Relaxed structures: Pm-3m ThRh3(110) on Fm-3m BaO(100)

2 cells of ThRh3(110) on 3 of BaO(100), with [001] along [011]; the film is strained by +1.0% and −4.7% in the plane and +2.1% along its normal. The learned potential PET-MAD placed the film on the substrate, for up to three pairs of terminations. DFT then relaxed up to 6 Å on each side of the interface, with the rest of the substrate held and the rest of the film rigid, and the same atoms of each slab alone.

The interface (21 Ba, 21 O, 24 Rh and 8 Th atoms), relaxed in r2SCAN+rVV10:
74
Lattice="3.9007 0 0 0 11.702 0 0 0 43.2" pbc="T T F"
Ba 3.9 3.9 7.186
Ba 3.9 7.8 7.186
Ba 3.9 11.701 7.186
O 1.946 1.942 7.324
O 1.946 5.843 7.324
O 1.946 9.743 7.324
O 3.893 0.004 9.857
Ba 1.953 1.954 9.915
O 3.893 3.905 9.857
Ba 1.953 5.855 9.915
O 3.893 7.806 9.857
Ba 1.953 9.755 9.915
Ba 0 0 12.696
O 1.95 1.95 12.696
Ba 0 3.901 12.696
O 1.95 5.851 12.696
Ba 0 7.801 12.696
O 1.95 9.752 12.696
O 0 0 15.454
Ba 1.95 1.95 15.454
O 0 3.901 15.454
Ba 1.95 5.851 15.454
O 0 7.801 15.454
Ba 1.95 9.752 15.454
Ba 0 0 18.212
O 1.95 1.95 18.212
Ba 0 3.901 18.212
O 1.95 5.851 18.212
Ba 0 7.801 18.212
O 1.95 9.752 18.212
O 0.001 3.906 20.919
Ba 1.952 5.828 20.92
O 0.001 7.802 20.932
O 0.002 0 21.021
Ba 1.952 1.943 21.012
Ba 1.952 9.769 20.971
O 1.954 5.86 23.625
Ba 0.003 7.743 23.603
O 1.954 2.04 23.716
Ba 0.004 3.941 23.694
O 1.954 9.625 23.664
Ba 0.004 11.65 23.813
Rh 1.955 5.74 25.699
Rh 1.954 2.791 25.766
Rh 1.955 9.222 25.764
Rh 1.955 0.077 26.169
Th 0.005 7.402 27.111
Rh 0.005 4.499 27.155
Th 0.005 1.626 27.347
Rh 0.005 10.322 27.305
Rh 1.955 5.97 28.587
Rh 1.955 8.823 28.638
Rh 1.955 3.069 28.727
Rh 1.955 0.113 28.846
Rh 0.005 7.407 30.132
Th 0.005 4.532 30.174
Th 0.005 10.296 30.207
Rh 0.005 1.582 30.256
Rh 1.955 0.102 31.665
Rh 1.955 3.026 31.665
Rh 1.955 5.953 31.665
Rh 1.955 8.877 31.665
Th 0.005 1.567 33.141
Th 0.005 7.418 33.141
Rh 0.004 4.492 33.167
Rh 0.004 10.343 33.167
Rh 1.957 0.062 34.674
Rh 1.957 3.062 34.678
Rh 1.957 5.913 34.674
Rh 1.957 8.913 34.678
Rh 0.006 1.559 35.975
Th 0.007 4.494 36.041
Rh 0.006 7.41 35.975
Th 0.007 10.345 36.041

The strained slab of Pm-3m ThRh3(110) alone (24 Rh and 8 Th atoms), relaxed in r2SCAN+rVV10:
32
Lattice="3.9007 0 0 0 11.702 0 0 0 23.04" pbc="T T F"
Rh 1.957 3.137 6.489
Rh 1.957 5.819 6.489
Rh 1.957 8.988 6.489
Rh 1.957 11.67 6.489
Th 0.007 1.553 7.583
Th 0.007 7.404 7.583
Rh 0.007 4.479 7.796
Rh 0.007 10.33 7.796
Rh 1.957 0.131 9.205
Rh 1.957 2.975 9.206
Rh 1.957 5.982 9.205
Rh 1.957 8.826 9.206
Rh 0.007 1.553 10.654
Th 0.007 4.479 10.677
Rh 0.007 7.404 10.654
Th 0.007 10.33 10.677
Rh 1.957 0.091 12.135
Rh 1.957 3.015 12.135
Rh 1.957 5.942 12.135
Rh 1.957 8.866 12.135
Th 0.007 1.555 13.611
Rh 0.006 4.481 13.637
Th 0.007 7.406 13.611
Rh 0.006 10.332 13.637
Rh 1.959 0.051 15.144
Rh 1.959 3.05 15.148
Rh 1.959 5.902 15.144
Rh 1.959 8.901 15.148
Rh 0.008 1.548 16.445
Rh 0.008 7.399 16.445
Th 0.009 4.482 16.511
Th 0.009 10.333 16.511

The interface (21 Ba, 21 O, 24 Rh and 8 Th atoms), relaxed in r2SCAN+rVV10:
74
Lattice="3.9007 0 0 0 11.702 0 0 0 43.2" pbc="T T F"
Ba 3.9 3.9 6.689
Ba 3.9 7.8 6.689
Ba 3.9 11.701 6.689
O 1.946 1.942 6.827
O 1.946 5.843 6.827
O 1.946 9.743 6.827
O 3.893 0.004 9.361
Ba 1.953 1.954 9.419
O 3.893 3.905 9.361
Ba 1.953 5.855 9.419
O 3.893 7.806 9.361
Ba 1.953 9.755 9.419
Ba 0 0 12.199
O 1.95 1.95 12.199
Ba 0 3.901 12.199
O 1.95 5.851 12.199
Ba 0 7.801 12.199
O 1.95 9.752 12.199
O 0 0 14.957
Ba 1.95 1.95 14.957
O 0 3.901 14.957
Ba 1.95 5.851 14.957
O 0 7.801 14.957
Ba 1.95 9.752 14.957
Ba 0 0 17.715
O 1.95 1.95 17.715
Ba 0 3.901 17.715
O 1.95 5.851 17.715
Ba 0 7.801 17.715
O 1.95 9.752 17.715
Ba 1.95 5.816 20.428
Ba 1.95 2 20.546
O 0 3.899 20.454
O 0 7.879 20.468
Ba 1.95 9.791 20.481
O 0 0.006 20.596
O 1.95 5.92 22.973
Ba 0 7.741 23.092
O 1.95 2.002 23.193
O 1.95 9.752 23.223
Ba 0 0.043 23.298
Ba 0 4.051 23.359
Rh 1.95 9.435 25.237
Rh 1.95 2.369 25.279
Th 3.9 6.883 26.644
Th 3.9 1.023 26.668
Rh 3.9 3.984 26.691
Rh 3.9 9.823 26.655
Rh 1.95 5.51 28.016
Rh 1.95 8.399 28.005
Rh 1.95 2.533 28.115
Rh 1.95 11.28 28.119
Rh 3.9 6.956 29.52
Rh 3.9 1.097 29.58
Th 3.9 4.037 29.578
Th 3.9 9.865 29.618
Rh 1.95 2.6 31.064
Rh 1.95 5.53 31.065
Rh 1.95 8.451 31.064
Rh 1.95 11.381 31.065
Th 0.002 1.149 32.516
Th 0.002 7 32.516
Rh 3.898 4.069 32.552
Rh 3.898 9.92 32.552
Rh 1.95 5.465 33.918
Rh 1.95 11.316 33.918
Rh 1.948 2.656 34.03
Rh 1.948 8.508 34.03
Rh 0.001 1.097 35.352
Rh 0.001 6.948 35.352
Th 0.001 3.871 35.668
Th 0.001 9.722 35.668
Rh 1.954 5.632 36.537
Rh 1.954 11.483 36.537

The strained slab of Pm-3m ThRh3(110) alone (24 Rh and 8 Th atoms), relaxed in r2SCAN+rVV10:
32
Lattice="3.9007 0 0 0 11.702 0 0 0 24" pbc="T T F"
Rh 1.948 2.762 6.518
Rh 1.948 8.613 6.518
Th 3.898 0.934 7.382
Th 3.898 6.785 7.382
Rh 3.899 3.994 7.699
Rh 3.899 9.845 7.699
Rh 1.948 5.567 8.992
Rh 1.948 11.418 8.992
Rh 1.948 2.525 9.105
Rh 1.948 8.376 9.105
Rh 3.898 1.141 10.47
Th 3.898 4.079 10.546
Rh 3.898 6.992 10.471
Th 3.898 9.93 10.546
Rh 1.948 2.639 12.004
Rh 1.948 5.569 12.005
Rh 1.948 8.49 12.004
Rh 1.948 11.42 12.005
Th 0 1.188 13.456
Rh 3.897 4.108 13.492
Th 0 7.039 13.456
Rh 3.897 9.959 13.492
Rh 1.948 5.504 14.858
Rh 1.948 11.355 14.858
Rh 1.946 2.695 14.97
Rh 1.946 8.546 14.97
Rh 3.9 1.136 16.292
Rh 3.9 6.987 16.292
Th 0 3.91 16.608
Th 0 9.761 16.608
Rh 1.952 5.671 17.477
Rh 1.952 11.522 17.477

The interface (21 Ba, 21 O, 24 Rh and 8 Th atoms), relaxed in r2SCAN+rVV10:
74
Lattice="3.9007 0 0 0 11.702 0 0 0 43.2" pbc="T T F"
Ba 3.9 3.9 6.995
Ba 3.9 7.8 6.995
Ba 3.9 11.701 6.995
O 1.946 1.942 7.133
O 1.946 5.843 7.133
O 1.946 9.743 7.133
O 3.893 0.004 9.666
Ba 1.953 1.954 9.724
O 3.893 3.905 9.666
Ba 1.953 5.855 9.724
O 3.893 7.806 9.666
Ba 1.953 9.755 9.724
Ba 0 0 12.505
O 1.95 1.95 12.505
Ba 0 3.901 12.505
O 1.95 5.851 12.505
Ba 0 7.801 12.505
O 1.95 9.752 12.505
O 0 0 15.263
Ba 1.95 1.95 15.263
O 0 3.901 15.263
Ba 1.95 5.851 15.263
O 0 7.801 15.263
Ba 1.95 9.752 15.263
Ba 0 0 18.021
O 1.95 1.95 18.021
Ba 0 3.901 18.021
O 1.95 5.851 18.021
Ba 0 7.801 18.021
O 1.95 9.752 18.021
Ba 1.951 1.945 20.617
O 0.001 3.963 20.761
O 0.001 11.636 20.764
Ba 1.951 5.875 20.896
O 0.001 7.798 20.933
Ba 1.951 9.726 20.905
O 1.952 1.948 23.081
Ba 0.001 3.667 23.446
Ba 0.001 0.23 23.461
O 1.952 5.59 23.864
O 1.952 9.995 23.862
Ba 3.9 7.793 23.978
Rh 1.95 1.91 26.238
Th 1.95 4.98 26.18
Th 1.95 10.593 26.183
Rh 1.95 7.786 26.516
Rh 0 3.42 27.542
Rh 0 0.44 27.564
Rh 0 6.276 27.681
Rh 0 9.287 27.685
Th 1.95 1.932 29.086
Rh 1.951 4.831 29.148
Rh 1.95 10.729 29.154
Th 1.95 7.781 29.25
Rh 0 0.473 30.63
Rh 0 3.385 30.628
Rh 0 6.274 30.653
Rh 0 9.285 30.653
Rh 1.949 1.931 32.119
Th 1.952 4.854 32.117
Rh 1.949 7.782 32.119
Th 1.952 10.705 32.117
Rh 3.899 0.504 33.557
Rh 0 3.351 33.556
Rh 3.899 6.355 33.557
Rh 0 9.202 33.556
Rh 1.949 4.855 34.974
Rh 1.949 10.706 34.974
Th 1.948 1.924 35.236
Th 1.948 7.775 35.236
Rh 0.001 0.314 36.274
Rh 0.001 3.529 36.27
Rh 0.001 6.165 36.274
Rh 0.001 9.38 36.27

The strained slab of Pm-3m ThRh3(110) alone (24 Rh and 8 Th atoms), relaxed in r2SCAN+rVV10:
32
Lattice="3.9007 0 0 0 11.702 0 0 0 23.04" pbc="T T F"
Th 1.948 4.851 6.511
Th 1.948 10.702 6.511
Rh 1.948 1.925 6.588
Rh 1.948 7.776 6.588
Rh 3.899 0.443 7.859
Rh 3.899 3.408 7.859
Rh 3.899 6.294 7.859
Rh 3.899 9.259 7.859
Th 1.948 1.926 9.423
Rh 1.948 4.851 9.352
Th 1.948 7.777 9.423
Rh 1.948 10.702 9.352
Rh 3.899 0.443 10.88
Rh 3.899 3.409 10.879
Rh 3.899 6.294 10.88
Rh 3.899 9.26 10.879
Rh 1.947 1.928 12.356
Th 1.95 4.851 12.355
Rh 1.947 7.779 12.356
Th 1.95 10.702 12.355
Rh 3.897 0.501 13.795
Rh 3.898 3.349 13.794
Rh 3.897 6.352 13.795
Rh 3.898 9.2 13.794
Rh 1.947 4.852 15.211
Rh 1.947 10.703 15.211
Th 1.946 1.922 15.473
Th 1.946 7.773 15.473
Rh 3.899 0.311 16.511
Rh 3.899 3.526 16.507
Rh 3.899 6.162 16.511
Rh 3.899 9.377 16.507
